Relaxed surfaces of Fe3Mn3Si2P (P-62m)

Miller indices refer to the conventional cell with roughly a = 6.2 Å, c = 3.3 Å. A slab's termination, or an adsorbate's site, needn't be the most stable one. Unless it was free, the lattice is the bulk crystal's, which may come from another functional.

A (20-21) slab (18 Fe, 18 Mn, 6 P and 12 Si atoms, net moment 90.8 μB), relaxed in r2SCAN with the first 20 atoms held:
54
Lattice="6.2912 0 0 3.1456 8.2391 0 0 0 25.9518" pbc="T T F"
Mn 7.531 7.216 10.638
Fe 7.909 4.636 11.227
Mn 1.24 2.057 11.816
Si 3.146 8.155 11.908
Mn 3.811 5.795 12.249
P 6.291 5.795 12.249
Fe 5.482 7.881 12.22
Fe 5.482 3.71 12.278
Si 3.146 3.435 12.589
Mn 4.386 1.295 12.681
Fe 7.909 6.954 13.271
Mn 7.531 4.375 13.86
Si 6.291 2.234 13.952
Fe 2.337 1.96 14.263
Fe 5.482 6.028 14.321
Mn 3.811 8.113 14.292
P 6.291 8.113 14.292
Si 3.146 5.753 14.633
Mn 4.386 3.613 14.725
Fe 4.763 1.033 15.314
Fe 1.613 0.008 7.271
Si 3.129 3.443 7.773
Mn 4.361 5.581 7.811
P 6.17 1.194 8.013
Fe 5.425 3.265 8.16
Fe 8.682 7.326 8.22
Mn 3.799 1.132 8.252
Si 6.367 6.949 8.349
Mn 7.59 4.848 8.65
Fe 1.57 2.283 9.084
Mn 4.421 7.976 9.727
Si 3.154 5.853 9.905
Fe 5.48 1.385 10.222
Mn 3.809 3.47 10.224
P 6.297 3.464 10.219
Fe 5.497 5.551 10.155
Si 3.124 1.128 10.566
Mn 7.49 6.675 15.942
Si 6.259 4.526 15.98
P 3.14 2.199 16.319
Mn 6.96 2.186 16.315
Fe 2.336 4.286 16.301
Fe 2.339 0.115 16.375
Si 3.145 8.032 16.623
Mn 4.436 5.918 16.876
Fe 4.725 3.338 17.412
Mn 4.441 0.81 17.887
Si 6.321 6.945 18.208
Mn 6.978 4.557 18.285
Fe 8.63 6.587 18.308
Fe 2.308 2.46 18.399
P 3.148 4.572 18.471
Mn 1.214 0.117 18.681
Si 6.279 2.244 18.759

A (10-11) slab (24 Fe, 24 Mn, 8 P and 16 Si atoms, net moment 123.3 μB), relaxed in r2SCAN:
72
Lattice="6.2912 0 0 0 12.5274 0 0 0 25.0319" pbc="T T F"
Fe 1.626 12.481 7.24
Mn 1.198 2.643 7.545
Mn 4.394 8.857 7.599
Fe 2.297 5.017 7.897
Si 3.143 10.873 7.933
Fe 5.468 11.288 7.879
Si 6.289 4.684 8.018
P 6.139 0.81 8.345
P 3.133 6.991 8.386
Mn 3.735 0.71 8.539
Mn 0.663 6.991 8.551
Si 3.205 3.109 8.821
Si 0.105 9.37 8.805
Fe 5.454 2.779 9.146
Fe 2.356 8.985 9.156
Mn 4.416 5.194 9.496
Mn 1.265 11.44 9.509
Fe 1.594 1.504 9.804
Fe 4.777 7.784 9.846
Mn 1.268 4.127 10.14
Mn 4.399 10.419 10.103
Fe 5.474 0.314 10.497
Fe 2.342 6.564 10.523
Si 0.006 6.2 10.75
Si 3.134 12.461 10.756
P 0.011 2.272 11.193
Mn 3.808 2.287 11.156
P 3.156 8.543 11.177
Mn 0.68 8.563 11.153
Si 3.17 4.637 11.625
Si 0.012 10.906 11.616
Fe 5.488 4.265 11.815
Fe 2.336 10.524 11.826
Mn 1.241 0.422 12.24
Mn 4.396 6.693 12.232
Fe 1.634 3.045 12.523
Fe 4.779 9.317 12.509
Mn 1.25 5.669 12.8
Mn 4.387 11.94 12.792
Fe 5.482 1.838 13.206
Fe 2.343 8.098 13.217
Si 3.158 1.456 13.416
Si 0.025 7.725 13.407
P 3.156 10.09 13.839
P 0.011 3.819 13.855
Mn 3.826 3.799 13.879
Mn 0.662 10.075 13.876
Si 3.151 6.162 14.282
Si 6.279 12.429 14.276
Fe 5.488 5.798 14.509
Fe 2.328 12.048 14.535
Mn 1.253 1.943 14.929
Mn 4.414 8.235 14.892
Fe 1.631 4.578 15.186
Fe 4.74 10.858 15.228
Mn 4.411 0.923 15.522
Mn 1.271 7.168 15.536
Fe 5.502 3.377 15.876
Fe 2.309 9.583 15.886
Si 3.251 2.992 16.226
Si 0.06 9.253 16.211
Mn 3.809 5.371 16.481
Mn 0.589 11.652 16.493
P 6.279 5.371 16.646
P 2.993 11.552 16.687
Si 3.143 7.678 17.014
Si 6.288 1.489 17.099
Fe 5.443 7.346 17.135
Fe 2.323 1.074 17.153
Mn 1.248 3.505 17.433
Mn 4.343 9.719 17.487
Fe 4.772 12.408 17.792
